Relaxed structures from a DFT study of an N vacancy near the interface of Si3N4 on the polar faces of GaN

They can include metastable forms and reference structures, such as a clean host or a free molecule. Learned potentials proposed many of the starting structures, and made any amorphous part.

A periodic cell (Ga150H42N291Si100, net moment 1 μB), relaxed in HSE06:
583
Lattice="11.0371 11.4701 0 -11.9201 11.4701 0 -0.2932 -0.2245 23.9293" pbc="T T T"
H -4.231 10.291 0.022
H 7.256 10.296 0.027
N -1.757 12.699 0.443
N 9.719 12.699 0.448
N 0.031 6.628 0.538
N -0.413 18.099 0.541
N -2.295 4.404 0.684
N -2.736 15.874 0.684
N 0.763 3.565 0.833
N 2.168 8.856 0.841
N -0.938 9.633 0.791
N -7.176 11.084 0.775
N 4.306 11.085 0.778
N -4.926 13.432 0.814
N 6.553 13.432 0.822
N -8.082 14.181 0.836
N 3.398 14.183 0.838
N 0.321 15.036 0.834
N -5.788 16.449 0.762
N 5.69 16.449 0.763
N 1.721 20.325 0.846
N -1.384 21.104 0.799
N 3.057 5.775 0.885
N -3.173 7.355 0.929
N -6.215 8.076 0.902
N 5.267 8.077 0.903
N -10.237 11.898 0.865
N 1.246 11.9 0.862
N 2.611 17.246 0.89
N -3.615 18.826 0.932
N -4.06 10.398 1.01
N 7.42 10.399 1.016
Ga -2.247 10.969 1.318
Ga 9.231 10.969 1.332
Ga -3.18 13.966 1.25
Ga 8.298 13.967 1.256
Ga 0.402 1.68 1.363
Ga -0.527 4.873 1.414
Ga 4.754 6.261 1.419
Ga 1.781 7.028 1.369
Ga -1.344 7.838 1.352
Ga 0.842 10.18 1.397
Ga -5.391 11.736 1.447
Ga -0.037 13.15 1.36
Ga -6.23 14.64 1.406
Ga 5.25 14.641 1.412
Ga -0.968 16.344 1.416
Ga 4.31 17.729 1.421
Ga 1.335 18.497 1.376
Ga -1.786 19.307 1.358
Ga 0.395 21.649 1.405
Ga 2.582 4.081 1.466
Ga -3.633 5.559 1.458
Ga -7.564 9.335 1.497
Ga 3.919 9.336 1.5
Ga 6.09 11.736 1.456
Ga -8.546 12.368 1.453
Ga 2.936 12.37 1.455
Ga 2.14 15.551 1.469
Ga -4.074 17.029 1.458
Ga -4.48 8.611 1.564
Ga 7 8.612 1.569
N 0.352 1.739 3.341
N -0.513 4.83 3.336
N -1.373 7.843 3.314
N -2.259 10.933 3.298
N 9.218 10.931 3.314
N -0.087 13.21 3.338
N -3.123 13.969 3.267
N 8.356 13.972 3.274
N -0.953 16.303 3.339
N -1.818 19.312 3.321
N 2.567 3.997 3.408
N -3.605 5.546 3.38
N 4.815 6.316 3.39
N 1.69 7.088 3.355
N -7.573 9.359 3.416
N 3.912 9.36 3.419
N 0.815 10.12 3.369
N -5.39 11.659 3.4
N 6.093 11.659 3.411
N -8.448 12.412 3.405
N 3.036 12.414 3.407
N -6.27 14.725 3.366
N 5.212 14.728 3.373
N 2.127 15.467 3.412
N -4.047 17.014 3.38
N 4.371 17.783 3.391
N 1.242 18.556 3.363
N 0.365 21.587 3.378
N -4.478 8.608 3.467
N 7.003 8.608 3.472
Ga 0.8 3.507 3.999
Ga -2.268 4.265 3.983
Ga 3.023 5.803 3.98
Ga -0.053 6.598 4.018
Ga -3.128 7.331 4.019
Ga 2.123 8.858 4.027
Ga -0.948 9.643 3.978
Ga -4.023 10.423 4.008
Ga 7.454 10.418 4.024
Ga -10.242 11.917 3.989
Ga 1.242 11.919 3.986
Ga -1.828 12.702 3.99
Ga 9.648 12.703 3.998
Ga -4.909 13.46 3.95
Ga 6.571 13.462 3.959
Ga -8.023 14.198 4.026
Ga 3.459 14.201 4.031
Ga 0.359 14.978 4
Ga -2.708 15.731 3.978
Ga -5.822 16.493 4.017
Ga 5.659 16.497 4.024
Ga 2.578 17.274 3.985
Ga -0.502 18.071 4.032
Ga -3.571 18.798 4.024
Ga 1.677 20.327 4.031
Ga -1.396 21.106 3.997
Ga -6.252 8.08 4.061
Ga 5.233 8.08 4.07
Ga -7.137 11.152 4.057
Ga 4.344 11.153 4.063
N -2.266 4.272 5.935
N 3.02 5.801 5.946
N -0.948 9.641 5.938
N -4.915 13.447 5.923
N 6.565 13.451 5.933
N -2.703 15.733 5.928
N -1.388 1.217 5.962
N 0.806 3.506 5.955
N -0.066 6.578 5.964
N -3.136 7.339 5.96
N -6.254 8.09 5.995
N 5.236 8.09 6.007
N 2.135 8.87 5.975
N -4.024 10.407 5.959
N 7.452 10.397 5.98
N -7.138 11.152 6
N 4.343 11.153 6.006
N -10.239 11.918 5.963
N 1.248 11.924 5.961
N -1.826 12.685 5.953
N -8.025 14.203 5.975
N 3.46 14.209 5.981
N 0.366 14.978 5.956
N -5.814 16.491 5.956
N 5.67 16.499 5.965
N 2.572 17.274 5.953
N -0.525 18.056 5.984
N -3.585 18.799 5.963
N 1.684 20.339 5.979
N -1.403 21.096 5.963
Ga 0.378 1.728 6.625
Ga -2.718 2.49 6.588
Ga 2.575 4.019 6.598
Ga -0.501 4.785 6.593
Ga -3.597 5.549 6.566
Ga 4.782 6.293 6.6
Ga 1.713 7.08 6.595
Ga -1.376 7.873 6.602
Ga -4.476 8.619 6.578
Ga 7.015 8.603 6.611
Ga -7.588 9.365 6.615
Ga 3.9 9.364 6.621
Ga -10.678 10.142 6.628
Ga 0.812 10.147 6.621
Ga -2.262 10.904 6.609
Ga 9.214 10.907 6.622
Ga -5.362 11.67 6.596
Ga 6.119 11.672 6.604
Ga -8.479 12.426 6.62
Ga 3.005 12.431 6.624
Ga -0.062 13.197 6.621
Ga -3.16 13.951 6.577
Ga -6.252 14.7 6.582
Ga 5.231 14.709 6.594
Ga 2.134 15.49 6.601
Ga -0.943 16.255 6.594
Ga -4.042 17.005 6.552
Ga 4.336 17.765 6.602
Ga 1.259 18.552 6.605
Ga -1.851 19.333 6.65
N -2.722 2.499 8.54
N -0.489 4.79 8.544
N -3.604 5.564 8.504
N 4.787 6.283 8.546
N 1.719 7.086 8.537
N -4.485 8.621 8.522
N -3.163 13.945 8.529
N -6.264 14.682 8.531
N 5.225 14.704 8.546
N -0.929 16.262 8.546
N -4.055 16.983 8.476
N 1.253 18.557 8.55
N 0.389 1.728 8.597
N 2.577 4.016 8.557
N -6.7 6.285 8.55
N -1.37 7.9 8.552
N 7.018 8.597 8.571
N -7.592 9.35 8.555
N 3.904 9.348 8.562
N -10.677 10.138 8.599
N 0.822 10.144 8.593
N -2.262 10.899 8.57
N 9.216 10.912 8.58
N -5.374 11.652 8.557
N 6.111 11.658 8.565
N -8.48 12.425 8.574
N 3.008 12.432 8.58
N -0.051 13.196 8.595
N 2.134 15.488 8.56
N -1.882 19.354 8.626
Ga -2.276 4.302 9.13
Ga -0.052 6.599 9.14
Ga -3.145 7.351 9.123
Ga -6.247 8.077 9.142
Ga -2.714 15.745 9.106
Ga -5.81 16.459 9.142
Ga -1.393 1.233 9.197
Ga 0.833 3.515 9.24
Ga -5.356 5.015 9.16
Ga 3.015 5.797 9.2
Ga 5.244 8.07 9.159
Ga -9.352 8.858 9.227
Ga 2.142 8.855 9.224
Ga -4.034 10.39 9.187
Ga 7.451 10.393 9.195
Ga -7.161 11.134 9.176
Ga 4.324 11.137 9.18
Ga -1.831 12.687 9.189
Ga -4.931 13.437 9.18
Ga 6.552 13.446 9.191
Ga -8.03 14.209 9.212
Ga 3.454 14.219 9.217
Ga 0.39 14.984 9.239
Ga 2.559 17.271 9.203
Ga -0.522 18.077 9.161
Ga -0.928 9.673 9.283
Ga -10.218 11.907 9.283
Ga 1.268 11.91 9.281
Ga -3.647 18.73 9.271
Ga -1.388 21.148 9.306
N -3.131 7.377 11.038
N -2.716 15.806 11.028
N -1.41 1.269 11.135
N -2.28 4.349 11.055
N -5.344 4.987 11.111
N 3.018 5.812 11.146
N -0.053 6.639 11.06
N -6.231 8.042 11.079
N 5.325 8.041 11.094
N -7.193 11.088 11.113
N 4.288 11.089 11.116
N -1.854 12.712 11.128
N -4.927 13.421 11.149
N -5.808 16.414 11.089
N 2.542 17.284 11.149
N -0.565 18.157 11.081
N 0.834 3.541 11.235
N -9.331 8.841 11.184
N 2.175 8.832 11.181
N -4.042 10.388 11.158
N 7.447 10.414 11.157
N 6.552 13.436 11.159
N -8.027 14.223 11.167
N 3.451 14.231 11.173
N 0.38 15.014 11.233
N -0.914 9.74 11.316
N -10.186 11.918 11.261
N 1.279 11.901 11.261
N -1.321 21.294 11.336
Ga -0.968 16.361 11.641
Ga -4.066 17.122 11.577
Ga -2.706 2.576 11.699
Ga -0.516 4.874 11.652
Ga -3.611 5.626 11.718
Ga 4.82 6.246 11.701
Ga -6.693 6.251 11.709
Ga -1.384 7.897 11.733
Ga -4.478 8.582 11.706
Ga 7.145 8.565 11.689
Ga -7.542 9.277 11.749
Ga 3.974 9.27 11.746
Ga -5.437 11.619 11.715
Ga 6.039 11.628 11.719
Ga -3.15 14.031 11.683
Ga 0.362 1.725 11.844
Ga 1.684 7.055 11.816
Ga -0.089 13.19 11.84
Ga -6.258 14.667 11.775
Ga 5.222 14.689 11.776
Ga 1.207 18.54 11.819
Ga -1.87 19.494 11.779
Ga 2.613 4.059 11.919
Ga -2.344 10.999 11.859
Ga 9.138 11.033 11.872
Ga -8.418 12.437 11.858
Ga 3.052 12.432 11.86
Ga 2.157 15.529 11.924
Ga -10.518 10.136 12.02
Ga 0.946 10.104 12.004
H 0.22 1.526 13.387
H -8.151 12.587 13.445
H 3.309 12.583 13.444
H -0.23 13.001 13.384
N -5.809 11.473 13.55
N -2.975 14.427 13.53
N -3.791 17.281 13.508
N -2.532 2.955 13.553
N -0.679 5.2 13.587
N -3.392 5.773 13.633
N -6.465 6.092 13.605
N 5.037 6.083 13.598
N -1.483 7.815 13.63
N -4.494 8.272 13.595
N 6.999 8.272 13.579
N 5.672 11.483 13.554
N -1.109 16.678 13.572
N 1.4 7.134 13.738
N -7.413 8.674 13.743
N 4.066 8.669 13.737
N 0.968 18.604 13.745
N -1.896 19.318 13.669
N 2.955 4.279 13.799
N 2.506 15.746 13.802
N -2.892 11.475 13.932
N 8.59 11.479 13.942
N -6.343 14.591 13.869
N 5.134 14.598 13.874
H -0.013 4.537 14.008
N -9.896 9.821 13.966
N 1.571 9.818 13.96
H -0.448 16.011 13.996
Si -2.759 16.06 14.02
Si -2.32 4.575 14.08
H -7.201 9.608 14.124
H 4.277 9.601 14.122
H -5.372 14.838 14.083
H 6.104 14.853 14.092
Si -3.501 18.895 14.132
Si -3.076 7.413 14.151
Si -5.981 7.6 14.195
Si 5.503 7.597 14.179
Si -0.218 6.836 14.264
Si -0.644 18.306 14.27
Si -7.362 16.108 14.357
Si 4.109 16.111 14.362
H 0.46 2.657 14.462
Si 2.385 8.34 14.477
H -2.152 10.985 14.483
H 9.329 10.983 14.488
H 0.01 14.135 14.455
Si 1.952 19.811 14.484
Si -4.514 11.183 14.621
Si 6.967 11.187 14.624
Si -6.317 12.8 14.578
Si 5.169 12.808 14.585
Si -3.082 13.195 14.699
Si 8.402 13.193 14.717
N 0.11 14.877 15.15
N 0.562 3.401 15.155
Si 2.183 3.912 15.27
Si -10.574 10.597 15.258
Si 0.899 10.603 15.253
N -4.659 12.849 15.277
N 6.823 12.848 15.29
Si 1.734 15.38 15.273
N -10.392 12.274 15.512
N 1.083 12.28 15.508
N -2.265 4.326 15.746
N -0.803 10.656 15.674
N -2.723 15.825 15.694
N -1.24 22.118 15.678
N -8.549 14.211 15.845
N 2.926 14.212 15.849
N -1.368 1.839 15.909
N -5.782 7.646 15.906
N 5.695 7.649 15.892
N -3.008 7.856 15.857
N -4.885 10.176 15.926
N 6.597 10.172 15.923
N -7.258 11.934 15.903
N 4.221 11.937 15.902
N -1.822 13.32 15.897
N -3.457 19.303 15.852
N -0.388 6.785 16.013
N -0.828 18.249 16.016
Si -1.321 14.949 16.147
N -7.214 16.298 16.088
N 4.259 16.3 16.092
Si -0.855 3.462 16.171
N -8.669 8.039 16.173
N 2.807 8.043 16.166
Si -0.092 0.804 16.283
Si -0.541 12.286 16.277
Si -8.893 12.649 16.28
Si 2.584 12.649 16.279
H -2.888 16.605 16.314
H -2.425 5.111 16.36
N 1.953 5.255 16.403
Si -4.439 8.588 16.437
Si 7.04 8.581 16.433
N 1.506 16.719 16.41
Si -1.67 7.582 16.897
Si -7.097 7.926 16.902
Si 4.38 7.929 16.892
N -10.187 10.024 16.897
N 1.289 10.03 16.892
Si -6.203 10.865 16.917
Si 5.277 10.865 16.914
Si -2.114 19.045 16.894
Si -7.385 14.807 16.982
Si 4.092 14.809 16.985
H -5.508 13.515 17.063
H 5.971 13.518 17.065
Si 3.448 5.392 17.203
Si 0.496 5.751 17.153
Si 3.002 16.862 17.207
Si 0.048 17.215 17.157
Si -0.364 10.204 17.294
Si -0.802 21.665 17.297
N -7.229 9.576 17.523
N 4.249 9.577 17.516
N -0.405 4.214 17.613
Si -8.963 9.16 17.598
Si 2.514 9.164 17.592
N -0.874 15.685 17.598
N -6.233 13.819 17.717
N 5.245 13.821 17.718
H -4.664 6.049 17.843
H -5.111 17.522 17.842
N -1.173 8.916 17.932
N -9.326 12.826 17.925
N 2.153 12.824 17.926
N -1.619 20.38 17.931
N -0.14 0.311 18.003
N -0.588 11.791 17.997
N -2.075 6.431 18.089
N 4.069 6.699 18.095
N 7.085 8.765 18.148
N -2.52 17.901 18.09
N 3.623 18.167 18.102
N 3.502 4.002 18.203
N -4.393 8.768 18.151
N -5.074 11.589 18.174
N 6.404 11.588 18.172
N 3.06 15.471 18.207
H -9.872 12.086 18.336
H 1.608 12.083 18.337
N 0.605 6.748 18.585
N 0.161 18.212 18.588
H -3.185 13.609 18.682
H 8.3 13.614 18.686
Si -3.545 5.991 18.797
Si -3.991 17.462 18.796
Si -4.109 10.36 18.876
Si 7.369 10.359 18.874
Si -9.241 14.198 18.939
Si 2.239 14.195 18.941
Si -1.411 3.89 19.05
Si -1.864 15.358 19.044
N -1.822 2.208 19.119
N -2.273 13.677 19.121
Si -6.018 12.746 19.152
Si 5.461 12.745 19.151
N -3.118 4.426 19.34
N -9.366 8.842 19.331
N 2.114 8.845 19.328
N -3.567 15.896 19.336
Si -1.11 0.682 19.419
Si -0.907 6.513 19.375
Si -1.554 12.155 19.418
Si -1.353 17.979 19.375
N -2.498 10.672 19.494
N 8.98 10.671 19.493
Si -1.367 9.297 19.633
Si -1.811 20.764 19.632
Si -4.973 8.123 19.715
Si 6.504 8.123 19.714
Si 4.279 6.276 19.818
Si 3.837 17.745 19.823
Si 1.606 7.265 19.933
Si 1.162 18.732 19.936
N 1.308 3.029 19.968
N -6.938 11.399 19.952
N 4.541 11.399 19.953
N 0.866 14.498 19.966
N -0.542 4.978 20.075
N -8.097 13.757 20.118
N 3.383 13.756 20.119
N -0.988 16.441 20.07
N -3.977 6.858 20.247
N -6.493 16.371 20.177
N 4.988 16.371 20.179
N -4.421 18.328 20.247
N 2.567 5.861 20.266
N -1.58 7.774 20.315
N -6.58 7.923 20.268
N 4.898 7.924 20.265
N -4.835 9.751 20.314
N 6.644 9.751 20.313
N 2.124 17.329 20.269
N -2.023 19.242 20.316
Si -4.365 4.045 20.437
N -5.52 13.949 20.362
N 5.961 13.948 20.362
Si -4.809 15.516 20.437
N -9.778 11.787 20.502
N 1.702 11.788 20.503
Si 1.13 4.657 20.611
N -0.022 9.889 20.579
Si -9.757 10.06 20.57
Si 1.723 10.062 20.57
Si 0.685 16.125 20.61
N -0.465 21.357 20.578
Si -6.693 9.737 20.798
Si 4.786 9.738 20.798
Si -8.144 12.196 20.799
Si 3.336 12.196 20.801
Si -7.021 14.831 20.757
Si 4.459 14.83 20.758
N -0.485 0.932 21.137
Si 1.135 1.598 21.051
H -0.379 10.701 21.096
N -0.926 12.404 21.135
Si 0.694 13.069 21.051
H -0.823 22.169 21.095
Si -2.784 7.37 21.467
N 0.697 7.359 21.545
H 0.152 8.218 21.495
Si -3.228 18.839 21.468
N 0.254 18.829 21.547
H -0.292 19.687 21.496
N -8.335 9.885 21.664
N 3.144 9.886 21.664
Si -4.214 10.089 21.913
Si 7.265 10.087 21.913
N -4.113 4.299 22.175
N -3.547 11.745 22.151
N 7.932 11.744 22.152
N -4.556 15.77 22.174
N 0.776 4.826 22.32
N -3.278 8.738 22.321
N 8.2 8.737 22.321
N 0.331 16.296 22.319
N -1.932 6.023 22.359
N -5.945 10.144 22.398
N 5.534 10.143 22.398
N -7.401 15.097 22.414
N 4.078 15.097 22.415
N -2.374 17.492 22.359
Si -1.668 1.252 22.507
N 1.677 2.298 22.537
N -1.355 3.027 22.526
H -4.349 12.288 22.484
H 7.129 12.288 22.483
N -7.845 12.403 22.474
N 3.635 12.403 22.476
Si -2.11 12.723 22.504
N 1.236 13.769 22.537
N -1.797 14.498 22.525
H -5.988 6.112 22.565
H 5.488 6.112 22.564
Si -0.166 6.231 22.641
Si -0.609 17.701 22.643
Si -2.507 4.392 22.838
Si -2.95 15.862 22.838
Si -6.134 16.186 22.941
Si 5.346 16.186 22.941
Si 0.381 3.348 23.041
Si -7.424 10.823 22.954
Si 4.057 10.823 22.956
Si -8.492 13.87 23.044
Si 2.987 13.87 23.046
Si -0.061 14.819 23.041
H -1.299 9.393 23.702
H -1.746 20.865 23.71
H -3.517 7.289 23.85
H -6.468 7.904 23.814
H 5.015 7.908 23.815
H 1.932 8.634 23.751
H 1.479 20.102 23.755
H -3.957 18.76 23.853
